Relaxed surfaces of FeMoF6 (R-3)

Miller indices refer to the conventional cell with roughly a = 5.1 Å, c = 14.0 Å. A slab's termination, or an adsorbate's site, needn't be the most stable one. Unless it was free, the lattice is the bulk crystal's, which may come from another functional.

A (01-12) slab (36 F, 6 Fe and 6 Mo atoms, net moment 12 μB), relaxed in r2SCAN+U:
48
Lattice="5.1237 0 0 0 11.0389 0 0 0 25.9385" pbc="T T F"
F 3.198 3.329 7.354
F 3.198 8.849 7.354
F 1.472 5.119 8.586
F 1.472 10.639 8.586
F 0.875 2.405 8.671
F 0.875 7.925 8.671
Mo 2.486 3.415 9.072
Mo 2.486 8.935 9.072
Fe 5.084 0.644 9.244
Fe 5.084 6.164 9.244
F 3.439 1.669 9.511
F 3.439 7.189 9.511
F 4.061 4.438 9.646
F 4.061 9.958 9.646
F 1.905 3.644 10.956
F 1.905 9.163 10.956
F 0.696 0.926 11.133
F 0.696 6.445 11.133
F 3.502 0.068 12.428
F 4.261 2.805 12.448
F 3.502 5.587 12.428
F 4.261 8.325 12.448
Mo 0.008 1.14 12.943
Fe 2.569 3.9 12.943
Mo 0.008 6.66 12.943
Fe 2.569 9.419 12.943
F 0.878 4.995 13.437
F 0.878 10.514 13.437
F 1.637 2.213 13.457
F 1.637 7.732 13.457
F 4.443 1.355 14.752
F 4.443 6.874 14.752
F 3.234 4.156 14.929
F 3.234 9.675 14.929
F 1.078 3.361 16.239
F 1.078 8.881 16.239
F 1.699 0.611 16.374
F 1.699 6.131 16.374
Fe 0.054 1.636 16.641
Fe 0.054 7.156 16.641
Mo 2.653 4.385 16.813
Mo 2.653 9.904 16.813
F 4.264 5.395 17.215
F 4.264 10.914 17.215
F 3.666 2.681 17.299
F 3.666 8.2 17.299
F 1.941 4.471 18.531
F 1.941 9.99 18.531

A (0001) slab (36 F, 6 Fe and 6 Mo atoms, net moment 12 μB), relaxed in r2SCAN+U:
48
Lattice="5.1237 0 0 0 8.8745 0 0 0 28.5594" pbc="T T F"
F 3.359 3.028 8.316
F 0.662 7.235 8.331
F 3.351 0.263 8.423
F 0.915 1.552 8.395
F 0.913 4.36 8.546
F 3.48 5.789 8.589
Fe 0.078 8.811 9.3
Mo 2.613 1.758 9.407
Mo 5.115 5.676 9.446
F 1.831 0.138 10.515
F 4.349 1.474 10.544
F 4.295 7.297 10.555
F 4.374 4.264 10.714
F 1.471 6.124 10.737
F 1.784 2.77 10.838
Fe 2.593 7.385 11.816
Fe 5.117 2.93 11.921
F 3.269 5.847 13.008
F 3.55 8.716 12.977
F 0.976 4.297 13.124
F 0.939 7.664 13.067
F 0.653 1.48 13.155
F 3.45 3.067 13.18
Mo 2.553 4.432 14.251
Mo 5.115 8.869 14.251
F 1.656 5.797 15.322
F 4.453 7.384 15.347
F 4.167 1.2 15.435
F 4.13 4.568 15.378
F 1.556 0.148 15.524
F 1.837 3.018 15.494
Fe 5.113 5.934 16.58
Fe 2.514 1.479 16.686
F 3.322 6.094 17.664
F 3.635 2.74 17.765
F 0.732 4.6 17.788
F 0.811 1.568 17.947
F 0.757 7.39 17.957
F 3.275 8.726 17.987
Mo 5.115 3.188 19.055
Mo 2.493 7.106 19.095
Fe 5.028 0.053 19.202
F 1.626 3.075 19.913
F 4.193 4.504 19.956
F 4.191 7.313 20.107
F 1.755 8.602 20.079
F 4.444 1.63 20.171
F 1.747 5.836 20.185

A (2-1-16) slab (42 F, 7 Fe and 7 Mo atoms, net moment 14 μB), relaxed in r2SCAN+U:
56
Lattice="7.531 0 0 -3.4858 8.1612 0 0 0 28.0288" pbc="T T F"
F 0.608 2.281 7.217
F -0.164 4.966 7.623
F 5.698 2.966 8.346
Mo 0.146 3.428 8.597
F 2.123 3.922 8.81
Fe 3.894 3.193 8.97
F 3.348 1.299 9.145
F 0.974 7.006 9.187
F 0.38 1.825 9.851
F -0.286 4.405 10.336
F -1.579 7.508 10.368
Mo 0.267 8.063 10.53
Fe -0.03 0.075 10.667
F 5.527 0.681 10.822
F 4.404 3.695 10.807
F 3.475 6.365 10.927
F 0.602 6.586 11.894
F 1.852 4.202 12.03
F 3.213 1.133 12.062
Fe 0.013 4.758 12.265
Mo 3.776 4.878 12.319
F -1.782 5.44 12.516
F 0.443 0.245 12.59
F -0.555 2.948 12.588
F 4.055 3.291 13.619
F 5.297 0.857 13.808
F 3.149 6.089 13.881
Mo -0.28 1.489 14.014
Fe 3.486 1.489 14.014
F 0.337 5.05 14.148
F 1.675 2.12 14.221
F -0.569 7.848 14.41
F -0.004 0.03 15.441
F -1.002 2.733 15.439
F -2.263 5.699 15.513
Mo -0.29 6.261 15.71
Fe 3.473 6.38 15.764
F 3.759 1.845 15.967
F 1.634 6.937 15.999
F 2.884 4.553 16.135
F 0.011 4.774 17.101
F 1.444 2.297 17.206
F -0.918 7.444 17.222
Fe -0.53 2.903 17.362
Mo 3.218 3.076 17.499
F 5.065 3.631 17.66
F 3.772 6.734 17.693
F 6.592 1.153 18.178
F 2.512 4.133 18.842
F 3.623 1.679 18.883
Fe -0.408 7.946 19.059
F 1.363 7.217 19.219
Mo 3.339 7.711 19.432
F 1.274 0.012 19.683
F 3.65 6.173 20.406
F 6.364 0.697 20.811

A (11-26) slab (42 F, 7 Fe and 7 Mo atoms, net moment 14 μB), relaxed in r2SCAN+U:
56
Lattice="7.531 0 0 -3.4858 8.1612 0 0 0 28.9286" pbc="T T F"
F 4.935 4.158 7.362
F 4.191 1.92 8.944
F 2.764 4.242 9.02
Mo 4.727 3.686 9.135
F -0.82 3.156 9.178
F 1.691 7.307 9.203
Fe 0.994 3.675 9.542
F -2.301 5.555 9.715
F 0.548 5.276 10.619
F 1.648 2.298 10.776
F -0.537 7.734 10.9
Mo 1.287 7.098 10.996
F 4.593 3.393 11.178
Fe -2.445 6.903 11.157
F 3.092 6.385 11.282
F 5.471 0.812 11.406
F 0.721 0.259 12.338
F -0.548 2.823 12.476
F -1.606 5.715 12.509
Fe 5.15 2.245 12.692
Mo 1.374 2.144 12.788
F 3.349 1.582 12.959
F 1.101 6.738 12.99
F 1.945 4.096 13.195
F 4.833 3.627 13.999
F 5.758 1.066 14.116
F 3.489 6.137 14.174
Mo -2.087 5.542 14.464
Fe 1.678 5.542 14.464
F 1.084 1.857 14.813
F -0.133 4.946 14.755
F -1.477 7.457 14.929
F 1.411 6.987 15.733
F 2.255 4.346 15.939
F 3.493 1.341 15.97
Mo 5.468 0.779 16.141
Fe 1.691 0.677 16.236
F 4.962 5.368 16.419
F 7.39 0.099 16.453
F 6.121 2.663 16.591
F 1.371 2.11 17.523
F 0.265 4.698 17.646
Fe -1.73 4.18 17.772
F -1.237 7.69 17.75
Mo 2.069 3.985 17.933
F 3.893 3.349 18.028
F 5.194 0.624 18.153
F 2.808 5.807 18.309
F -1.874 5.528 19.214
Fe 2.362 7.409 19.386
F 1.665 3.776 19.726
Mo -1.37 7.397 19.793
F -3.355 7.928 19.75
F 0.592 6.841 19.909
F 2.651 1.003 19.985
F -1.579 6.926 21.567
